Relaxed surfaces of Pt5Mn4 (I4/mmm)

Miller indices refer to the conventional cell with roughly a = 8.2 Å, c = 3.7 Å. A slab's termination, or an adsorbate's site, needn't be the most stable one. Unless it was free, the lattice is the bulk crystal's, which may come from another functional.

A (110) slab (8 Mn and 10 Pt atoms), relaxed in RPBE:
18
Lattice="3.8142 0 0 1.9071 5.9787 0 0 0 24.2938" pbc="T T F"
Mn 3.814 0.068 7.114
Pt 1.907 2.05 7.248
Pt 3.814 4.063 7.262
Pt 1.907 0.054 9.141
Mn 3.814 2.058 9.119
Mn 1.907 4.021 9.173
Pt 1.907 1.984 11.11
Pt 3.814 4.062 11.109
Mn 3.814 0.015 11.176
Mn 1.907 0.033 13.117
Pt 3.814 1.965 13.185
Pt 1.907 4.042 13.184
Mn 1.907 2.006 15.12
Mn 3.814 3.969 15.175
Pt 1.907 5.973 15.153
Pt 3.814 1.963 17.032
Pt 1.907 3.977 17.045
Mn 3.814 5.959 17.18

A (110) slab with O added as an adsorbate (16 Mn, 1 O and 20 Pt atoms, net moment 0.7 μB), relaxed in RPBE with the first 24 atoms held:
37
Lattice="1.9071 5.9787 0 -7.6283 0 0 0 0 24.2938" pbc="T T F"
Mn -3.814 0.068 5.864
Mn 0 0.068 5.864
Pt -5.721 2.05 5.998
Pt -1.907 2.05 5.998
Pt -3.814 4.063 6.012
Pt 0 4.063 6.012
Pt -5.721 0.054 7.891
Pt -1.907 0.054 7.891
Mn -3.814 2.058 7.869
Mn 0 2.058 7.869
Mn -5.721 4.021 7.923
Mn -1.907 4.021 7.923
Mn -3.814 0.015 9.926
Mn 0 0.015 9.926
Pt -5.721 1.984 9.86
Pt -1.907 1.984 9.86
Pt -3.814 4.062 9.859
Pt 0 4.062 9.859
Mn -5.721 0.033 11.867
Mn -1.907 0.033 11.867
Pt -3.814 1.965 11.935
Pt 0 1.965 11.935
Pt -5.721 4.042 11.934
Pt -1.907 4.042 11.934
Pt -7.621 0.001 13.871
Pt -3.828 0.002 13.917
Mn -5.705 2.006 13.907
Mn -1.927 1.991 13.858
Mn -3.804 3.971 13.924
Mn -0.01 4.007 13.942
Pt -0.073 2.091 15.696
Pt -3.735 1.888 15.81
Pt -5.641 3.873 15.787
Pt -1.975 4.073 15.813
Mn 0.22 5.954 16.137
Mn -5.944 0.051 16.152
O -5.723 5.612 17.095

A (110) slab with O added as an adsorbate (16 Mn, 1 O and 20 Pt atoms, net moment 0.7 μB), relaxed in RPBE with the first 24 atoms held:
37
Lattice="1.9071 5.9787 0 -7.6283 0 0 0 0 24.2938" pbc="T T F"
Mn -3.814 0.068 5.864
Mn 0 0.068 5.864
Pt -5.721 2.05 5.998
Pt -1.907 2.05 5.998
Pt -3.814 4.063 6.012
Pt 0 4.063 6.012
Pt -5.721 0.054 7.891
Pt -1.907 0.054 7.891
Mn -3.814 2.058 7.869
Mn 0 2.058 7.869
Mn -5.721 4.021 7.923
Mn -1.907 4.021 7.923
Mn -3.814 0.015 9.926
Mn 0 0.015 9.926
Pt -5.721 1.984 9.86
Pt -1.907 1.984 9.86
Pt -3.814 4.062 9.859
Pt 0 4.062 9.859
Mn -5.721 0.033 11.867
Mn -1.907 0.033 11.867
Pt -3.814 1.965 11.935
Pt 0 1.965 11.935
Pt -5.721 4.042 11.934
Pt -1.907 4.042 11.934
Pt -7.616 0.01 13.885
Mn -5.738 2.02 13.872
Mn -1.891 1.996 13.875
Mn -3.807 3.966 13.898
Pt -1.881 5.975 13.899
Mn -0.008 3.963 13.953
Pt -5.695 3.963 15.73
Pt -3.827 1.955 15.77
Pt 0.018 2.012 15.84
Pt -1.962 4.002 15.782
Mn -3.815 5.949 15.944
Mn -0.062 5.926 16.03
O -0.795 0.631 17.162

A (110) slab with CO added as an adsorbate (1 C, 16 Mn, 1 O and 20 Pt atoms, net moment 0.5 μB), relaxed in RPBE with the first 24 atoms held:
38
Lattice="1.9071 5.9787 0 -7.6283 0 0 0 0 24.2938" pbc="T T F"
Mn -3.814 0.068 5.864
Mn 0 0.068 5.864
Pt -5.721 2.05 5.998
Pt -1.907 2.05 5.998
Pt -3.814 4.063 6.012
Pt 0 4.063 6.012
Pt -5.721 0.054 7.891
Pt -1.907 0.054 7.891
Mn -3.814 2.058 7.869
Mn 0 2.058 7.869
Mn -5.721 4.021 7.923
Mn -1.907 4.021 7.923
Mn -3.814 0.015 9.926
Mn 0 0.015 9.926
Pt -5.721 1.984 9.86
Pt -1.907 1.984 9.86
Pt -3.814 4.062 9.859
Pt 0 4.062 9.859
Mn -5.721 0.033 11.867
Mn -1.907 0.033 11.867
Pt -3.814 1.965 11.935
Pt 0 1.965 11.935
Pt -5.721 4.042 11.934
Pt -1.907 4.042 11.934
Mn -5.722 2.004 13.882
Mn -1.906 2.012 13.869
Mn -3.815 3.977 13.938
Mn 0.002 3.974 13.921
Pt -5.706 5.973 13.901
Pt -1.923 5.978 13.902
Pt -3.808 1.988 15.775
Pt -0.005 1.969 15.778
Pt -5.747 3.987 15.794
Pt -1.881 3.995 15.79
Mn -3.812 5.968 15.938
Mn -0.003 5.978 15.923
C -3.889 5.583 17.902
O -3.925 5.371 19.034

A (110) slab with CO added as an adsorbate (1 C, 16 Mn, 1 O and 20 Pt atoms, net moment 0.7 μB), relaxed in RPBE with the first 24 atoms held:
38
Lattice="1.9071 5.9787 0 -7.6283 0 0 0 0 24.2938" pbc="T T F"
Mn -3.814 0.068 5.864
Mn 0 0.068 5.864
Pt -5.721 2.05 5.998
Pt -1.907 2.05 5.998
Pt -3.814 4.063 6.012
Pt 0 4.063 6.012
Pt -5.721 0.054 7.891
Pt -1.907 0.054 7.891
Mn -3.814 2.058 7.869
Mn 0 2.058 7.869
Mn -5.721 4.021 7.923
Mn -1.907 4.021 7.923
Mn -3.814 0.015 9.926
Mn 0 0.015 9.926
Pt -5.721 1.984 9.86
Pt -1.907 1.984 9.86
Pt -3.814 4.062 9.859
Pt 0 4.062 9.859
Mn -5.721 0.033 11.867
Mn -1.907 0.033 11.867
Pt -3.814 1.965 11.935
Pt 0 1.965 11.935
Pt -5.721 4.042 11.934
Pt -1.907 4.042 11.934
Mn -5.736 2.019 13.885
Mn -1.901 2 13.871
Mn -3.822 3.97 13.938
Mn 0.013 3.95 13.924
Pt -1.926 5.97 13.899
Pt 1.887 5.975 13.879
Pt -3.857 2.004 15.773
Pt -1.84 3.898 15.775
Pt 0.059 1.842 15.905
Pt -5.768 4.069 15.883
Mn -3.682 5.891 15.933
Mn -0.119 5.973 15.924
C -7.275 0.016 17.114
O -0.004 0.005 18.262

A (110) slab (16 Mn and 20 Pt atoms), relaxed in RPBE with the first 24 atoms held:
36
Lattice="1.9071 5.9787 0 -7.6283 0 0 0 0 24.2938" pbc="T T F"
Mn -3.814 0.068 5.864
Mn 0 0.068 5.864
Pt -5.721 2.05 5.998
Pt -1.907 2.05 5.998
Pt -3.814 4.063 6.012
Pt 0 4.063 6.012
Pt -5.721 0.054 7.891
Pt -1.907 0.054 7.891
Mn -3.814 2.058 7.869
Mn 0 2.058 7.869
Mn -5.721 4.021 7.923
Mn -1.907 4.021 7.923
Mn -3.814 0.015 9.926
Mn 0 0.015 9.926
Pt -5.721 1.984 9.86
Pt -1.907 1.984 9.86
Pt -3.814 4.062 9.859
Pt 0 4.062 9.859
Mn -5.721 0.033 11.867
Mn -1.907 0.033 11.867
Pt -3.814 1.965 11.935
Pt 0 1.965 11.935
Pt -5.721 4.042 11.934
Pt -1.907 4.042 11.934
Mn -5.721 2.007 13.872
Mn -1.908 2.01 13.873
Mn -3.812 3.972 13.926
Mn 0 3.97 13.924
Pt -1.906 5.975 13.904
Pt 1.907 5.975 13.903
Pt -3.816 1.97 15.781
Pt 0.003 1.968 15.78
Pt -5.723 3.983 15.793
Pt -1.904 3.98 15.794
Mn -3.813 5.963 15.927
Mn -0.001 5.966 15.928
